Relaxed surfaces of BaSr2Mg2Cu2As2P2 (P-3)

Miller indices refer to the conventional cell with roughly a = 7.4 Å, c = 16.4 Å. A slab's termination, or an adsorbate's site, needn't be the most stable one. Unless it was free, the lattice is the bulk crystal's, which may come from another functional.

A (11-23) slab (24 As, 12 Ba, 24 Cu, 24 Mg, 24 P and 24 Sr atoms), relaxed in r2SCAN with the first 60 atoms held:
132
Lattice="12.824 0 0 -6.412 19.6852 0 0 0 27.101" pbc="T T F"
P -2.164 9.805 11.18
P 2.137 9.832 11.219
P 6.439 9.806 11.18
Sr 8.549 7.343 11.387
Sr 0 7.357 11.378
Ba 4.275 7.354 11.379
As 2.107 4.941 11.502
As 6.45 4.948 11.513
As 10.679 4.978 11.556
Cu -4.244 15.433 11.814
Cu -0.033 15.434 11.816
Cu 4.276 15.465 11.86
Sr -2.137 12.962 12.032
Sr 2.137 12.989 12.013
Ba 6.412 12.975 12.022
Cu 0.033 10.517 12.228
Cu 4.244 10.518 12.231
Cu 8.548 10.486 12.184
As -0.038 1.317 12.531
As 4.305 1.325 12.542
As 8.557 1.288 12.488
Ba -4.275 18.596 12.665
Sr 0 18.594 12.667
Sr 4.275 18.608 12.657
P -2.137 16.119 12.826
P 2.164 16.145 12.864
P 6.385 16.145 12.864
Mg 2.124 2.682 13.047
Mg 6.441 2.697 13.068
Mg 10.672 2.71 13.088
Mg 2.152 5.644 14.013
Mg 6.383 5.658 14.033
Mg 10.7 5.672 14.054
P 0.027 11.894 14.237
P 4.248 11.894 14.237
P 8.549 11.921 14.275
Ba -2.137 9.443 14.436
Sr 2.137 9.432 14.444
Sr 6.412 9.445 14.434
As 0.038 7.037 14.57
As 8.519 7.03 14.559
As 4.267 7.067 14.613
Cu 2.168 17.521 14.87
Cu 6.379 17.523 14.873
Cu -2.136 17.553 14.917
Sr -4.275 15.078 15.069
Ba 0 15.064 15.079
Sr 4.275 15.05 15.088
Cu 2.136 12.575 15.241
Cu -2.168 12.607 15.287
Cu 6.445 12.605 15.285
As 2.145 3.376 15.545
As 6.374 3.406 15.588
As 10.717 3.413 15.599
Sr 0 0.998 15.723
Sr 4.275 1.011 15.714
Ba 8.549 1 15.722
P -4.248 18.234 15.921
P -0.027 18.234 15.921
P 4.275 18.207 15.882
Mg 2.156 1.479 8.027
Mg 6.377 1.495 8.079
Mg 10.705 1.497 8.079
Ba 10.681 5.4 8.053
As 0.032 2.838 8.314
As 8.529 2.817 8.293
As 4.264 2.884 8.326
Sr 2.146 5.374 8.304
Sr 6.399 5.396 8.298
P 4.278 7.738 8.29
P 0.027 7.648 8.416
P 8.526 7.726 8.391
Ba 0.001 10.728 8.92
Cu 2.152 8.368 9.126
Cu 6.409 8.395 9.129
Sr 4.282 10.666 9.133
Sr 8.541 10.67 9.113
Cu 6.418 13.685 9.108
Cu -2.148 8.374 9.195
Cu 2.118 13.622 9.169
Cu -2.135 13.704 9.177
Ba 2.142 16.649 9.342
As -4.268 18.856 9.266
As 4.319 18.886 9.344
As -0.048 18.883 9.351
Sr -2.15 16.678 9.58
Sr 6.426 16.674 9.604
P 4.268 13.992 9.733
P -4.264 14.072 9.74
P -0.016 14.052 9.827
Mg 0.035 0.589 10.004
Mg 4.248 0.59 10.023
Mg 8.542 0.563 9.988
Mg -0.041 3.583 10.894
Mg 4.286 3.581 10.915
Mg 8.579 3.563 10.872
Mg 0.041 4.772 16.207
Mg 4.245 4.792 16.229
Mg 8.538 4.773 16.186
Mg -0.035 7.765 17.097
Mg 4.282 7.791 17.113
Mg 8.576 7.764 17.078
P 6.428 13.988 17.274
P -2.148 13.967 17.361
P 2.144 14.047 17.368
Sr -0.014 11.365 17.497
Sr 8.562 11.361 17.521
As 6.46 9.156 17.75
As -2.144 9.184 17.835
As 2.093 9.154 17.757
Ba 4.27 11.391 17.759
Cu -4.277 14.336 17.924
Cu 4.294 14.417 17.932
Cu -4.264 19.666 17.906
Cu -0.006 14.354 17.993
Sr -2.129 17.369 17.988
Sr 2.13 17.373 17.968
Cu 0.003 19.645 17.972
Cu 4.26 19.672 17.975
Ba 6.411 17.311 18.181
P 4.298 0.628 18.71
P -0.027 0.706 18.685
P 8.546 0.616 18.811
Sr 6.425 2.958 18.803
Sr 10.678 2.98 18.797
As -0.032 5.517 18.787
As 4.295 5.537 18.808
As 8.56 5.471 18.775
Ba 2.142 2.955 19.048
Mg 2.119 6.858 19.022
Mg 6.447 6.86 19.022
Mg -2.156 6.875 19.074

A (0001) slab (6 As, 3 Ba, 6 Cu, 6 Mg, 6 P and 6 Sr atoms), relaxed in r2SCAN:
33
Lattice="7.4039 0 0 -3.702 6.412 0 0 0 30.1527" pbc="T T F"
Mg 1.225 2.153 8.029
Mg -2.45 4.275 8.029
Mg 1.225 6.397 8.029
As 2.449 0.03 8.679
As 6.154 2.106 8.679
As 2.503 4.276 8.679
Sr 0 0 10.81
Sr 3.702 2.137 10.789
Ba 0 4.275 10.8
Cu 2.486 0.034 12.93
P 4.92 0.027 12.936
P 1.266 2.138 12.936
Cu 6.131 2.136 12.93
Cu 2.488 4.242 12.93
P 4.92 4.247 12.936
Ba 0 0 15.076
Sr 3.702 2.137 15.095
Sr 0 4.275 15.058
P -1.218 2.165 17.217
Cu 1.214 2.17 17.222
Cu -2.429 4.276 17.222
P 2.436 4.274 17.217
P -1.218 6.385 17.217
Cu 1.216 6.378 17.222
Sr 0 0 19.343
Ba 3.702 2.137 19.353
Sr 0 4.275 19.364
As 1.199 2.136 21.473
As -2.452 4.306 21.473
As 1.253 6.382 21.473
Mg 2.477 0.015 22.124
Mg 6.152 2.137 22.124
Mg 2.477 4.259 22.124

A (11-22) slab (24 As, 12 Ba, 24 Cu, 24 Mg, 24 P and 24 Sr atoms), relaxed in r2SCAN with the first 51 atoms held:
132
Lattice="12.824 0 0 0 17.8601 0 0 0 29.0674" pbc="T T F"
P 4.275 13.424 12.605
P 8.576 13.444 12.648
P 12.797 13.444 12.648
As 2.107 4.172 12.757
As 6.45 4.178 12.769
As 10.679 4.2 12.817
Ba 2.137 15.893 12.871
Sr 6.412 15.89 12.872
Sr 10.687 15.905 12.866
Sr 0 6.574 13.048
Ba 4.275 6.571 13.049
As 8.557 0.404 13.103
Sr 8.549 6.559 13.055
As 4.305 0.432 13.163
As 12.786 0.426 13.151
P 2.137 9.04 13.315
P 6.439 9.02 13.273
P 10.66 9.02 13.272
Mg 2.124 1.683 13.893
Mg 6.441 1.693 13.916
Mg 10.672 1.703 13.938
Cu 0.033 9.541 14.427
Cu 4.244 9.543 14.43
Cu 8.548 9.519 14.378
Sr 2.137 12.015 14.638
Ba 6.412 11.999 14.645
Sr 10.687 11.984 14.652
Cu 4.276 14.48 14.911
Cu 8.58 14.456 14.86
Cu 12.791 14.457 14.862
Mg 2.152 4.436 15.352
Mg 6.383 4.445 15.373
Mg 10.7 4.456 15.396
P 2.164 14.978 16.017
P 6.385 14.978 16.017
P 10.687 14.959 15.974
As 0.038 5.712 16.138
As 8.519 5.707 16.126
As 4.267 5.734 16.186
Sr 0 17.425 16.241
Sr 4.275 17.44 16.234
Ba 8.549 17.427 16.24
Sr 2.137 8.094 16.424
Sr 6.412 8.108 16.417
Ba 10.687 8.106 16.418
As 2.145 1.939 16.472
As 6.374 1.961 16.52
As 10.717 1.966 16.532
P 0.027 10.555 16.642
P 4.248 10.555 16.641
P 8.549 10.575 16.684
Ba 6.443 8.955 8.061
Sr 2.049 9.053 8.3
Sr 10.754 9.071 8.28
Cu 0.004 11.509 8.556
Mg 2.157 1.306 8.737
Cu 8.56 11.473 8.661
Cu 4.276 11.583 8.726
Mg 6.37 1.311 8.792
Mg 10.702 1.311 8.788
As 8.521 2.612 9.224
Ba 8.548 14.476 9.247
As 0.032 2.625 9.25
As 4.263 2.682 9.263
P 2.144 11.971 9.33
P 6.411 11.87 9.388
P 10.694 11.943 9.355
Sr 0.009 14.432 9.543
Sr 4.258 14.475 9.532
As 2.142 16.71 9.539
Ba 10.687 5.018 9.598
As 6.361 16.723 9.628
As 10.728 16.723 9.617
Sr 2.128 4.974 9.752
Sr 6.407 4.958 9.777
P 4.255 7.582 9.919
P 0.029 7.481 10.011
P 8.54 7.566 9.992
Mg 0.032 0.08 10.545
Mg 8.542 0.055 10.526
Mg 4.244 0.081 10.569
Cu 2.136 8.004 11.14
Cu 6.446 8.031 11.106
Cu 10.656 7.993 11.146
Ba 12.818 10.48 11.443
Sr 4.292 10.428 11.478
Sr 8.551 10.468 11.462
Cu 2.169 12.961 11.533
Cu 6.424 12.966 11.529
Cu 10.654 13.001 11.556
Mg 8.575 2.859 11.93
Mg 4.283 2.88 11.968
Mg 12.789 2.875 11.957
Mg 8.538 3.197 17.35
Mg 0.043 3.186 17.374
Mg 4.242 3.205 17.396
Cu 2.175 10.996 17.775
Cu 6.378 11.018 17.78
Cu 10.671 11.025 17.778
Sr 4.267 13.633 18.03
Ba 0.001 13.65 18.12
Sr 8.539 13.638 18.051
Cu 6.41 16.032 18.243
Cu 2.153 16.088 18.184
Cu 10.668 16.08 18.259
Mg 8.581 5.977 18.746
Mg 4.287 6.005 18.784
Mg 12.786 5.971 18.768
P 4.298 16.571 19.059
P 12.796 16.685 19.062
P 8.538 16.55 19.153
Sr 6.421 0.985 19.609
Sr 10.682 1.007 19.616
As 2.1 7.184 19.612
As 6.465 7.193 19.609
As 10.677 7.198 19.702
Sr 12.815 9.442 19.755
Sr 8.559 9.464 19.778
Ba 2.144 0.915 19.9
P 2.137 11.873 19.946
P 6.42 11.956 19.888
As 8.558 3.403 20.006
As 12.795 3.448 20.028
As 4.3 3.463 20.048
P 10.671 11.829 19.955
Ba 4.281 9.406 20.174
Mg 2.124 4.74 20.478
Mg 6.45 4.747 20.484
Mg 10.667 4.747 20.542
Cu 8.545 12.241 20.614
Cu 4.279 12.329 20.596
Cu 12.816 12.165 20.68
